Relaxed structures from a DFT study of N on Si's site in Si (Fd-3m)

They can include metastable forms, forms that only their symmetry keeps from distorting, and reference structures, such as a clean host or a free molecule. Many lattices were held, and may come from another functional. Learned potentials proposed many of the starting structures, and made any amorphous part.

A supercell with the defect (1 N and 63 Si atoms, charge +1), relaxed in r2SCAN:
64
Lattice="10.8884 0 0 0 0 10.8885 0 -10.8885 0" pbc="T T T"
Si 5.944 -10.389 0.496
Si 3.58 -1.865 0.502
Si 0.673 -10.208 0.683
Si 3.397 -7.485 0.685
Si 8.812 -7.521 0.684
Si 6.125 -4.772 0.683
Si 0.707 -4.738 0.681
Si 8.848 -2.047 0.685
Si 4.74 -8.912 1.978
Si 10.204 -8.847 2.041
Si 2.041 -6.121 2.041
Si 7.486 -6.129 2.041
Si 10.212 -3.404 2.04
Si 4.79 -3.34 1.977
Si 2.104 -0.656 1.977
Si 7.421 -0.705 1.978
Si 3.399 -10.209 3.408
Si 8.813 -10.208 3.367
Si 0.677 -7.486 3.406
Si 6.125 -7.519 3.367
Si 8.847 -4.768 3.406
Si 3.399 -4.738 3.375
Si 0.706 -2.045 3.375
Si 6.124 -2.045 3.409
Si 2.041 -8.849 4.767
Si 7.489 -8.843 4.752
Si 4.766 -6.127 4.763
Si 10.21 -6.124 4.762
Si 2.041 -3.403 4.759
Si 7.485 -3.403 4.767
Si 4.763 -0.681 4.765
Si 10.205 -0.678 4.763
Si 6.128 -10.204 6.117
Si 8.849 -7.483 6.121
Si 0.677 -4.768 6.125
Si 3.397 -2.047 6.123
Si 0.714 -10.21 6.156
Si 3.398 -7.522 6.159
Si 6.122 -4.73 6.157
Si 8.811 -2.046 6.16
Si 4.788 -8.906 7.542
Si 10.218 -8.845 7.48
Si 2.042 -6.129 7.486
Si 7.488 -6.115 7.481
Si 10.204 -3.402 7.486
Si 2.104 -0.706 7.55
Si 7.427 -0.656 7.543
Si 4.738 -3.34 7.55
Si 8.852 -10.205 8.841
Si 0.714 -7.52 8.846
Si 6.128 -7.48 8.841
Si 3.4 -4.772 8.847
Si 8.812 -4.73 8.846
Si 0.673 -2.044 8.847
Si 3.585 -10.389 9.027
Si 5.942 -1.858 9.028
Si 2.104 -8.912 10.231
Si 7.429 -8.904 10.181
Si 4.764 -6.128 10.207
Si 10.206 -6.126 10.203
Si 2.105 -3.34 10.181
Si 7.42 -3.34 10.232
N 4.764 -0.679 10.205
Si 10.205 -0.68 10.207

A supercell with the defect (1 N and 63 Si atoms, charge +1), relaxed in HSE06:
64
Lattice="10.8884 0 0 0 0 10.8885 0 -10.8885 0" pbc="T T T"
Si 5.937 -10.396 0.49
Si 3.586 -1.859 0.495
Si 0.673 -10.208 0.683
Si 3.397 -7.485 0.685
Si 8.811 -7.522 0.683
Si 6.125 -4.772 0.683
Si 0.708 -4.737 0.68
Si 8.848 -2.047 0.685
Si 4.738 -8.913 1.975
Si 10.204 -8.846 2.041
Si 2.041 -6.12 2.04
Si 7.487 -6.129 2.041
Si 10.213 -3.404 2.04
Si 4.791 -3.338 1.975
Si 2.106 -0.654 1.975
Si 7.419 -0.706 1.976
Si 3.399 -10.209 3.408
Si 8.812 -10.208 3.367
Si 0.677 -7.486 3.406
Si 6.124 -7.52 3.367
Si 8.847 -4.768 3.406
Si 3.4 -4.736 3.374
Si 0.708 -2.044 3.374
Si 6.124 -2.045 3.409
Si 2.042 -8.848 4.767
Si 7.489 -8.843 4.752
Si 4.766 -6.127 4.763
Si 10.21 -6.123 4.762
Si 2.041 -3.403 4.758
Si 7.485 -3.403 4.767
Si 4.764 -0.681 4.764
Si 10.206 -0.678 4.763
Si 6.128 -10.205 6.117
Si 8.849 -7.483 6.121
Si 0.676 -4.768 6.125
Si 3.397 -2.047 6.122
Si 0.715 -10.211 6.158
Si 3.399 -7.523 6.161
Si 6.122 -4.729 6.158
Si 8.809 -2.045 6.161
Si 4.789 -8.908 7.544
Si 10.219 -8.844 7.481
Si 2.042 -6.13 7.486
Si 7.488 -6.114 7.481
Si 10.203 -3.402 7.486
Si 7.425 -0.656 7.545
Si 4.737 -3.338 7.551
Si 2.106 -0.707 7.551
Si 8.852 -10.205 8.841
Si 0.715 -7.522 8.847
Si 6.128 -7.481 8.842
Si 3.4 -4.772 8.847
Si 8.811 -4.729 8.847
Si 0.672 -2.044 8.847
Si 3.591 -10.397 9.034
Si 5.935 -1.853 9.035
Si 2.106 -8.914 10.233
Si 7.427 -8.906 10.181
Si 4.765 -6.128 10.207
Si 10.207 -6.126 10.203
Si 2.106 -3.338 10.18
Si 7.419 -3.338 10.233
N 4.764 -0.68 10.204
Si 10.205 -0.679 10.207

A supercell with the defect (1 N and 63 Si atoms, charge +1), relaxed in PBEsol:
64
Lattice="10.8884 0 0 0 0 10.8885 0 -10.8885 0" pbc="T T T"
Si 5.935 -10.398 0.488
Si 3.59 -1.856 0.492
Si 0.672 -10.209 0.683
Si 3.397 -7.486 0.685
Si 8.81 -7.523 0.684
Si 6.124 -4.773 0.683
Si 0.708 -4.737 0.678
Si 8.847 -2.047 0.685
Si 4.742 -8.917 1.974
Si 10.205 -8.847 2.042
Si 2.041 -6.12 2.04
Si 7.487 -6.129 2.041
Si 10.213 -3.404 2.04
Si 4.789 -3.336 1.973
Si 2.109 -0.657 1.972
Si 7.416 -0.704 1.974
Si 3.4 -10.21 3.409
Si 8.812 -10.209 3.365
Si 0.677 -7.485 3.406
Si 6.124 -7.521 3.365
Si 8.847 -4.767 3.406
Si 3.4 -4.737 3.374
Si 0.708 -2.043 3.374
Si 6.123 -2.044 3.409
Si 2.042 -8.848 4.766
Si 7.49 -8.843 4.751
Si 4.767 -6.127 4.764
Si 10.21 -6.123 4.761
Si 2.041 -3.403 4.758
Si 7.484 -3.403 4.767
Si 4.763 -0.681 4.766
Si 10.206 -0.678 4.764
Si 6.129 -10.204 6.117
Si 8.85 -7.482 6.12
Si 0.676 -4.768 6.125
Si 3.397 -2.048 6.123
Si 0.718 -10.212 6.159
Si 3.399 -7.525 6.162
Si 6.121 -4.727 6.159
Si 8.808 -2.045 6.162
Si 4.786 -8.911 7.547
Si 10.22 -8.844 7.479
Si 2.042 -6.129 7.486
Si 7.489 -6.113 7.479
Si 10.203 -3.402 7.486
Si 7.422 -0.659 7.547
Si 4.739 -3.336 7.555
Si 2.108 -0.705 7.555
Si 8.852 -10.203 8.84
Si 0.717 -7.522 8.847
Si 6.129 -7.48 8.84
Si 3.4 -4.773 8.847
Si 8.809 -4.727 8.847
Si 0.671 -2.044 8.848
Si 3.593 -10.4 9.037
Si 5.932 -1.85 9.038
Si 2.109 -8.917 10.23
Si 7.425 -8.908 10.184
Si 4.765 -6.129 10.207
Si 10.206 -6.127 10.201
Si 2.109 -3.335 10.181
Si 7.415 -3.336 10.231
N 4.766 -0.679 10.206
Si 10.203 -0.679 10.207

A supercell with the defect (1 N and 63 Si atoms, charge +1), relaxed in RPBE:
64
Lattice="10.8884 0 0 0 0 10.8885 0 -10.8885 0" pbc="T T T"
Si 5.945 -10.388 0.497
Si 3.579 -1.865 0.503
Si 0.673 -10.209 0.682
Si 3.398 -7.485 0.684
Si 8.812 -7.521 0.683
Si 6.125 -4.772 0.683
Si 0.707 -4.738 0.679
Si 8.848 -2.047 0.685
Si 4.742 -8.913 1.977
Si 10.205 -8.847 2.041
Si 2.041 -6.121 2.04
Si 7.487 -6.129 2.041
Si 10.213 -3.404 2.04
Si 4.788 -3.34 1.977
Si 2.105 -0.658 1.977
Si 7.42 -0.703 1.977
Si 3.4 -10.209 3.409
Si 8.813 -10.209 3.366
Si 0.677 -7.486 3.406
Si 6.124 -7.519 3.367
Si 8.847 -4.767 3.406
Si 3.401 -4.738 3.375
Si 0.706 -2.043 3.375
Si 6.124 -2.044 3.409
Si 2.041 -8.849 4.767
Si 7.489 -8.843 4.752
Si 4.767 -6.127 4.764
Si 10.21 -6.123 4.762
Si 2.041 -3.403 4.759
Si 7.484 -3.403 4.767
Si 4.763 -0.681 4.766
Si 10.205 -0.678 4.763
Si 6.128 -10.204 6.117
Si 8.85 -7.483 6.121
Si 0.677 -4.767 6.125
Si 3.397 -2.047 6.123
Si 0.714 -10.212 6.156
Si 3.399 -7.523 6.159
Si 6.121 -4.729 6.157
Si 8.81 -2.045 6.16
Si 4.786 -8.907 7.543
Si 10.219 -8.845 7.48
Si 2.042 -6.129 7.486
Si 7.488 -6.114 7.48
Si 10.204 -3.402 7.487
Si 7.426 -0.659 7.544
Si 4.74 -3.34 7.551
Si 2.104 -0.704 7.55
Si 8.852 -10.205 8.841
Si 0.715 -7.52 8.847
Si 6.128 -7.48 8.841
Si 3.401 -4.772 8.848
Si 8.812 -4.729 8.847
Si 0.672 -2.043 8.848
Si 3.584 -10.389 9.026
Si 5.942 -1.86 9.028
Si 2.105 -8.913 10.229
Si 7.428 -8.904 10.182
Si 4.765 -6.129 10.207
Si 10.206 -6.126 10.202
Si 2.105 -3.339 10.183
Si 7.42 -3.34 10.23
N 4.765 -0.679 10.206
Si 10.204 -0.68 10.208
